Relaxed crystal structures

Tl2Ni2O7 (Fd-3m), relaxed in r2SCAN:
{"group": "Fd-3m", "origin": 2, "cell": {"a": 9.787}, "sites": [["Tl", "16d", 0.5, 0.5, 0.5], ["Ni", "16c", 0, 0, 0], ["O", "48f", 0.325, 0.125, 0.125], ["O", "8b", 0.375, 0.375, 0.375]]}

Pb2Ni2O7 (Fd-3m), relaxed in r2SCAN:
{"group": "Fd-3m", "origin": 2, "cell": {"a": 9.88}, "sites": [["Pb", "16d", 0.5, 0.5, 0.5], ["Ni", "16c", 0, 0, 0], ["O", "48f", 0.3326, 0.125, 0.125], ["O", "8b", 0.375, 0.375, 0.375]]}

Tl3HgNi4O14 (R-3m), relaxed in r2SCAN:
{"group": "R-3m", "cell": {"a": 6.951, "c": 16.778}, "sites": [["Hg", "3b", 0, 0, 0.5], ["Tl", "9e", 0.5, 0, 0], ["Ni", "3a", 0, 0, 0], ["Ni", "9d", 0.5, 0, 0.5], ["O", "6c", 0, 0, 0.3784], ["O", "18h", 0.1307, 0.8693, 0.1923], ["O", "18h", 0.8666, 0.1334, 0.0579]]}

Tl3CdNi4O14 (R-3m), relaxed in r2SCAN:
{"group": "R-3m", "cell": {"a": 6.912, "c": 16.918}, "sites": [["Cd", "3b", 0, 0, 0.5], ["Tl", "9e", 0.5, 0, 0], ["Ni", "3a", 0, 0, 0], ["Ni", "9d", 0.5, 0, 0.5], ["O", "6c", 0, 0, 0.3739], ["O", "18h", 0.1325, 0.8675, 0.1914], ["O", "18h", 0.8671, 0.1329, 0.0585]]}

KBa5Ni6O18 (P-62m), relaxed in r2SCAN:
{"group": "P-62m", "cell": {"a": 9.793, "c": 4.78}, "sites": [["K", "1a", 0, 0, 0], ["Ba", "2c", "1/3", "2/3", 0], ["Ba", "3g", 0.6758, 0, 0.5], ["Ni", "6i", 0.3376, 0, 0.2496], ["O", "3f", 0.4844, 0, 0], ["O", "6j", 0.3387, 0.146, 0], ["O", "3g", 0.1939, 0, 0.5], ["O", "6k", 0.3375, 0.8537, 0.5]]}

KBa7Ni8O24 (P-6m2), relaxed in r2SCAN:
{"group": "P-6m2", "cell": {"a": 11.301, "c": 4.78}, "sites": [["K", "1a", 0, 0, 0], ["Ba", "3j", 0.5002, 0.4998, 0], ["Ba", "3k", 0.8375, 0.1625, 0.5], ["Ba", "1d", "1/3", "2/3", 0.5], ["Ni", "6n", 0.1676, 0.8324, 0.2495], ["Ni", "2i", "2/3", "1/3", 0.2503], ["O", "3j", 0.2413, 0.7587, 0], ["O", "6l", 0.2418, 0.9778, 0], ["O", "3j", 0.7398, 0.2602, 0], ["O", "3k", 0.0958, 0.9042, 0.5], ["O", "6m", 0.0939, 0.6857, 0.5], ["O", "3k", 0.5935, 0.4065, 0.5]]}

LiAg6Ni4O12 (P2/m), relaxed in r2SCAN:
{"group": "P2/m", "cell": {"a": 4.964, "b": 8.552, "c": 6.293, "beta": 105.17}, "sites": [["Li", "1a", 0, 0, 0], ["Ni", "2i", 0, 0.3352, 0], ["Ni", "2j", 0.5, 0.1694, 0], ["Ag", "1g", 0.5, 0, 0.5], ["Ag", "1f", 0, 0.5, 0.5], ["Ag", "2k", 0, 0.1704, 0.5], ["Ag", "2l", 0.5, 0.3308, 0.5], ["O", "2m", 0.4112, 0, 0.1609], ["O", "2n", 0.9196, 0.5, 0.1643], ["O", "4o", 0.3702, 0.3189, 0.1635], ["O", "4o", 0.8744, 0.1785, 0.1609]]}

Tl3PbNi4O14 (R-3m), relaxed in r2SCAN:
{"group": "R-3m", "cell": {"a": 6.911, "c": 17.071}, "sites": [["Pb", "3b", 0, 0, 0.5], ["Tl", "9e", 0.5, 0, 0], ["Ni", "3a", 0, 0, 0], ["Ni", "9d", 0.5, 0, 0.5], ["O", "6c", 0, 0, 0.3772], ["O", "18h", 0.1361, 0.8639, 0.1913], ["O", "18h", 0.8658, 0.1342, 0.058]]}

Tl3PbNi4O14 (R-3m), relaxed in r2SCAN:
{"group": "R-3m", "cell": {"a": 6.944, "c": 17.375}, "sites": [["Ni", "3b", 0, 0, 0.5], ["Tl", "9e", 0.5, 0, 0], ["Pb", "3a", 0, 0, 0], ["Ni", "9d", 0.5, 0, 0.5], ["O", "6c", 0, 0, 0.3875], ["O", "18h", 0.1399, 0.8601, 0.1815], ["O", "18h", 0.8457, 0.1543, 0.0609]]}

Tl3PbNi4O14 (Pmma), relaxed in r2SCAN:
{"group": "Pmma", "cell": {"a": 6.947, "b": 6.902, "c": 9.834}, "sites": [["Pb", "2a", 0, 0, 0], ["Tl", "2d", 0, 0.5, 0.5], ["Tl", "4k", 0.25, 0.2509, 0.2523], ["Ni", "2c", 0, 0, 0.5], ["Ni", "2b", 0, 0.5, 0], ["Ni", "4k", 0.25, 0.245, 0.7504], ["O", "2e", 0.25, 0, 0.1218], ["O", "2f", 0.25, 0.5, 0.3778], ["O", "2e", 0.25, 0, 0.4249], ["O", "2e", 0.25, 0, 0.8261], ["O", "2f", 0.25, 0.5, 0.0776], ["O", "2f", 0.25, 0.5, 0.6776], ["O", "8l", 0.5512, 0.2889, 0.1241], ["O", "8l", 0.0489, 0.8, 0.6247]]}
